Relaxed surfaces of MoPd2 (P2/m)

Miller indices refer to the conventional cell with roughly a = 4.8 Å, b = 2.8 Å, c = 13.6 Å, beta = 96.8°. A slab's termination, or an adsorbate's site, needn't be the most stable one. Unless it was free, the lattice is the bulk crystal's, which may come from another functional.

A (001) slab (4 Mo and 8 Pd atoms), relaxed in RPBE:
12
Lattice="2.7821 0 0 0 4.9608 0 0 0 25.7955" pbc="T T F"
Pd 1.391 1.667 7.32
Pd 0 4.211 7.292
Mo 0 0.768 9.512
Pd 1.391 3.288 9.597
Mo 0 4.178 11.749
Pd 1.391 1.67 11.77
Mo 0 0.783 14.046
Pd 1.391 3.29 14.026
Pd 1.391 1.672 16.198
Mo 0 4.192 16.284
Pd 0 0.75 18.504
Pd 1.391 3.294 18.476

A (001) slab with H added as an adsorbate (1 H, 8 Mo and 16 Pd atoms), relaxed in RPBE with the first 16 atoms held:
25
Lattice="-5.5642 0 0 -2.7821 -4.9608 0 0 0 25.7955" pbc="T T F"
Pd -5.564 -0.75 6.042
Pd -2.782 -0.75 6.042
Pd -6.955 -3.294 6.07
Pd -4.173 -3.294 6.07
Mo -5.564 -4.192 8.262
Mo -2.782 -4.192 8.262
Pd -4.173 -1.672 8.347
Pd -1.391 -1.672 8.347
Pd -6.955 -3.29 10.52
Pd -4.173 -3.29 10.52
Mo -5.564 -0.783 10.499
Mo -2.782 -0.783 10.499
Mo -5.564 -4.178 12.796
Mo -2.782 -4.178 12.796
Pd -4.173 -1.67 12.776
Pd -1.391 -1.67 12.776
Pd -4.173 -3.293 14.946
Pd -6.955 -3.282 14.966
Mo -5.539 -0.765 15.026
Mo -2.807 -0.765 15.026
Pd -4.173 -1.661 17.222
Pd -1.391 -1.661 17.226
Pd -5.581 -4.185 17.275
Pd -2.765 -4.185 17.275
H -1.391 -0.05 18.093

A (001) slab with H added as an adsorbate (1 H, 8 Mo and 16 Pd atoms), relaxed in RPBE with the first 16 atoms held:
25
Lattice="-5.5642 0 0 -2.7821 -4.9608 0 0 0 25.7955" pbc="T T F"
Pd -5.564 -0.75 6.042
Pd -2.782 -0.75 6.042
Pd -6.955 -3.294 6.07
Pd -4.173 -3.294 6.07
Mo -5.564 -4.192 8.262
Mo -2.782 -4.192 8.262
Pd -4.173 -1.672 8.347
Pd -1.391 -1.672 8.347
Pd -6.955 -3.29 10.52
Pd -4.173 -3.29 10.52
Mo -5.564 -0.783 10.499
Mo -2.782 -0.783 10.499
Mo -5.564 -4.178 12.796
Mo -2.782 -4.178 12.796
Pd -4.173 -1.67 12.776
Pd -1.391 -1.67 12.776
Pd -6.954 -3.278 14.953
Pd -4.174 -3.278 14.953
Mo -5.564 -0.768 15.029
Mo -2.782 -0.748 15.019
Pd -5.564 -4.227 17.231
Pd -2.782 -4.211 17.286
Pd -4.162 -1.709 17.259
Pd -1.403 -1.709 17.259
H -5.564 -0.831 18.084

A (001) slab with H added as an adsorbate (1 H, 8 Mo and 16 Pd atoms), relaxed in RPBE with the first 16 atoms held:
25
Lattice="-5.5642 0 0 -2.7821 -4.9608 0 0 0 25.7955" pbc="T T F"
Pd -5.564 -0.75 6.042
Pd -2.782 -0.75 6.042
Pd -6.955 -3.294 6.07
Pd -4.173 -3.294 6.07
Mo -5.564 -4.192 8.262
Mo -2.782 -4.192 8.262
Pd -4.173 -1.672 8.347
Pd -1.391 -1.672 8.347
Pd -6.955 -3.29 10.52
Pd -4.173 -3.29 10.52
Mo -5.564 -0.783 10.499
Mo -2.782 -0.783 10.499
Mo -5.564 -4.178 12.796
Mo -2.782 -4.178 12.796
Pd -4.173 -1.67 12.776
Pd -1.391 -1.67 12.776
Pd -6.955 -3.285 14.951
Pd -4.173 -3.287 14.958
Mo -5.541 -0.764 15.007
Mo -2.806 -0.764 15.007
Pd -1.391 -1.606 17.187
Pd -5.596 -4.167 17.291
Pd -2.751 -4.167 17.291
Pd -4.173 -1.59 17.27
H -4.173 -3.299 17.932

A (001) slab with OH added as an adsorbate (1 H, 8 Mo, 1 O and 16 Pd atoms), relaxed in RPBE with the first 16 atoms held:
26
Lattice="-5.5642 0 0 -2.7821 -4.9608 0 0 0 25.7955" pbc="T T F"
Pd -5.564 -0.75 6.042
Pd -2.782 -0.75 6.042
Pd -6.955 -3.294 6.07
Pd -4.173 -3.294 6.07
Mo -5.564 -4.192 8.262
Mo -2.782 -4.192 8.262
Pd -4.173 -1.672 8.347
Pd -1.391 -1.672 8.347
Pd -6.955 -3.29 10.52
Pd -4.173 -3.29 10.52
Mo -5.564 -0.783 10.499
Mo -2.782 -0.783 10.499
Mo -5.564 -4.178 12.796
Mo -2.782 -4.178 12.796
Pd -4.173 -1.67 12.776
Pd -1.391 -1.67 12.776
Pd -6.951 -3.299 14.957
Pd -4.177 -3.299 14.957
Mo -5.564 -0.773 15.035
Mo -2.782 -0.779 15.089
Pd -2.782 -4.196 17.229
Pd -4.204 -1.675 17.243
Pd -1.36 -1.675 17.243
Pd -5.564 -4.238 17.251
O -5.564 -2.255 18.95
H -5.565 -1.605 19.673

A (001) slab with OH added as an adsorbate (1 H, 8 Mo, 1 O and 16 Pd atoms), relaxed in RPBE with the first 16 atoms held:
26
Lattice="-5.5642 0 0 -2.7821 -4.9608 0 0 0 25.7955" pbc="T T F"
Pd -5.564 -0.75 6.042
Pd -2.782 -0.75 6.042
Pd -6.955 -3.294 6.07
Pd -4.173 -3.294 6.07
Mo -5.564 -4.192 8.262
Mo -2.782 -4.192 8.262
Pd -4.173 -1.672 8.347
Pd -1.391 -1.672 8.347
Pd -6.955 -3.29 10.52
Pd -4.173 -3.29 10.52
Mo -5.564 -0.783 10.499
Mo -2.782 -0.783 10.499
Mo -5.564 -4.178 12.796
Mo -2.782 -4.178 12.796
Pd -4.173 -1.67 12.776
Pd -1.391 -1.67 12.776
Pd -6.967 -3.312 14.957
Pd -4.177 -3.292 14.952
Mo -2.738 -0.767 15.047
Mo -5.643 -0.794 15.064
Pd -5.581 -4.213 17.237
Pd -4.213 -1.657 17.177
Pd -2.815 -4.19 17.287
Pd -1.441 -1.675 17.268
O -1.979 -2.91 18.981
H -2.618 -2.466 19.567

A (001) slab with OH added as an adsorbate (1 H, 8 Mo, 1 O and 16 Pd atoms), relaxed in RPBE with the first 16 atoms held:
26
Lattice="-5.5642 0 0 -2.7821 -4.9608 0 0 0 25.7955" pbc="T T F"
Pd -5.564 -0.75 6.042
Pd -2.782 -0.75 6.042
Pd -6.955 -3.294 6.07
Pd -4.173 -3.294 6.07
Mo -5.564 -4.192 8.262
Mo -2.782 -4.192 8.262
Pd -4.173 -1.672 8.347
Pd -1.391 -1.672 8.347
Pd -6.955 -3.29 10.52
Pd -4.173 -3.29 10.52
Mo -5.564 -0.783 10.499
Mo -2.782 -0.783 10.499
Mo -5.564 -4.178 12.796
Mo -2.782 -4.178 12.796
Pd -4.173 -1.67 12.776
Pd -1.391 -1.67 12.776
Pd -6.957 -3.305 14.935
Pd -4.154 -3.273 15.022
Mo -5.592 -0.783 15.023
Mo -2.806 -0.761 15.016
Pd -5.611 -4.239 17.214
Pd -1.477 -1.726 17.176
Pd -2.859 -4.254 17.289
Pd -4.266 -1.702 17.255
O -4.725 -0.43 18.991
H -5.471 -0.841 19.465
